Relaxed crystal structures

Na2Ni3Cl8 (R-3m), relaxed in r2SCAN+U:
{"group": "R-3m", "cell": {"a": 7.116, "c": 19.34}, "sites": [["Na", "6c", 0, 0, 0.3402], ["Ni", "9d", 0.5, 0, 0.5], ["Cl", "6c", 0, 0, 0.0981], ["Cl", "18h", 0.1587, 0.8413, 0.2362]]}

NiV2Cl6 (C2/m), relaxed in r2SCAN+U:
{"group": "C2/m", "cell": {"a": 18.684, "b": 3.55, "c": 6.062, "beta": 90.5}, "sites": [["Ni", "2a", 0, 0, 0], ["V", "4i", 0.3342, 0, -0.0008], ["Cl", "4i", 0.1079, 0, 0.2259], ["Cl", "4i", 0.4474, 0, 0.2192], ["Cl", "4i", 0.7779, 0, 0.2298]]}

NiPdCl4 (P2/m), relaxed in r2SCAN+U:
{"group": "P2/m", "cell": {"a": 6.242, "b": 3.572, "c": 5.982, "beta": 90.35}, "sites": [["Ni", "1a", 0, 0, 0], ["Pd", "1e", 0.5, 0.5, 0], ["Cl", "2m", 0.3206, 0, 0.2289], ["Cl", "2n", 0.8447, 0.5, 0.2229]]}

NiV2Cl6 (R-3), relaxed in r2SCAN+U:
{"group": "R-3", "cell": {"a": 6.189, "c": 36.339}, "sites": [["V", "3a", 0, 0, 0], ["Ni", "6c", 0, 0, 0.3333], ["V", "3b", 0, 0, 0.5], ["V", "6c", 0, 0, 0.1667], ["Cl", "18f", 0.3414, 0, 0.0364], ["Cl", "18f", 0.3341, -0.0002, 0.5386]]}

Ag2NiCl6 (C2/m), relaxed in r2SCAN+U:
{"group": "C2/m", "cell": {"a": 20.567, "b": 3.54, "c": 6.008, "beta": 83.35}, "sites": [["Ni", "2a", 0, 0, 0], ["Ag", "4i", 0.3385, 0, 0.0335], ["Cl", "4i", 0.1018, 0, 0.2], ["Cl", "4i", 0.4565, 0, 0.2412], ["Cl", "4i", 0.7781, 0, 0.2549]]}

NiV2Cl6 (C2/m), relaxed in r2SCAN+U:
{"group": "C2/m", "cell": {"a": 12.409, "b": 7.149, "c": 18.146, "beta": 90.08}, "sites": [["V", "2a", 0, 0, 0], ["V", "2b", 0, 0.5, 0], ["Ni", "4e", 0.25, 0.25, 0], ["Ni", "4i", -0.0011, 0, 0.3329], ["V", "4i", 0.5021, 0, 0.3326], ["V", "8j", 0.2492, 0.2471, 0.3331], ["Cl", "4i", 0.1703, 0, 0.0729], ["Cl", "4i", 0.6702, 0, 0.0731], ["Cl", "8j", 0.4124, 0.25, 0.0746], ["Cl", "4i", 0.1611, 0, 0.4085], ["Cl", "4i", 0.668, 0, 0.4101], ["Cl", "8j", 0.4187, 0.2549, 0.4073], ["Cl", "4i", 0.8356, 0, 0.2591], ["Cl", "4i", 0.3344, 0, 0.2559], ["Cl", "8j", 0.081, 0.2422, 0.2576]]}

Cu2NiCl6 (C2/m), relaxed in r2SCAN+U:
{"group": "C2/m", "cell": {"a": 19.581, "b": 3.364, "c": 6.072, "beta": 83.45}, "sites": [["Ni", "2a", 0, 0, 0], ["Cu", "4i", 0.3394, 0, 0.0411], ["Cl", "4i", 0.1096, 0, 0.1861], ["Cl", "4i", 0.4521, 0, 0.2428], ["Cl", "4i", 0.7821, 0, 0.2388]]}

Cu2NiCl6 (C2/m), relaxed in r2SCAN+U:
{"group": "C2/m", "cell": {"a": 19.533, "b": 3.363, "c": 7.083, "beta": 120.07}, "sites": [["Ni", "2a", 0, 0, 0], ["Cu", "4i", 0.3483, 0, 0.0449], ["Cl", "4i", 0.1495, 0, 0.1799], ["Cl", "4i", 0.5046, 0, 0.2395], ["Cl", "4i", 0.8327, 0, 0.2381]]}

Cu2NiCl6 (C2/m), relaxed in r2SCAN+U:
{"group": "C2/m", "cell": {"a": 19.461, "b": 3.375, "c": 5.834, "beta": 96.81}, "sites": [["Ni", "2a", 0, 0, 0], ["Cu", "4i", 0.6557, 0, 0.528], ["Cl", "4i", 0.1117, 0, 0.2847], ["Cl", "4i", 0.4526, 0, 0.2106], ["Cl", "4i", 0.2114, 0, 0.7383]]}

Cu2NiCl6 (C2/m), relaxed in r2SCAN+U:
{"group": "C2/m", "cell": {"a": 6.501, "b": 10.093, "c": 7.032, "beta": 121.31}, "sites": [["Ni", "2a", 0, 0, 0], ["Cu", "4g", 0, 0.3314, 0], ["Cl", "4i", 0.4606, 0, 0.2042], ["Cl", "8j", 0.5062, 0.3291, 0.2317]]}

Cu2NiCl6 (C2/m), relaxed in r2SCAN+U:
{"group": "C2/m", "cell": {"a": 6.416, "b": 3.365, "c": 18.118, "beta": 95.68}, "sites": [["Cu", "4i", 0.3152, 0, 0.6669], ["Ni", "2a", 0, 0, 0], ["Cl", "4i", 0.0475, 0, 0.2569], ["Cl", "4i", 0.3215, 0, 0.4095], ["Cl", "4i", 0.3129, 0, 0.927]]}
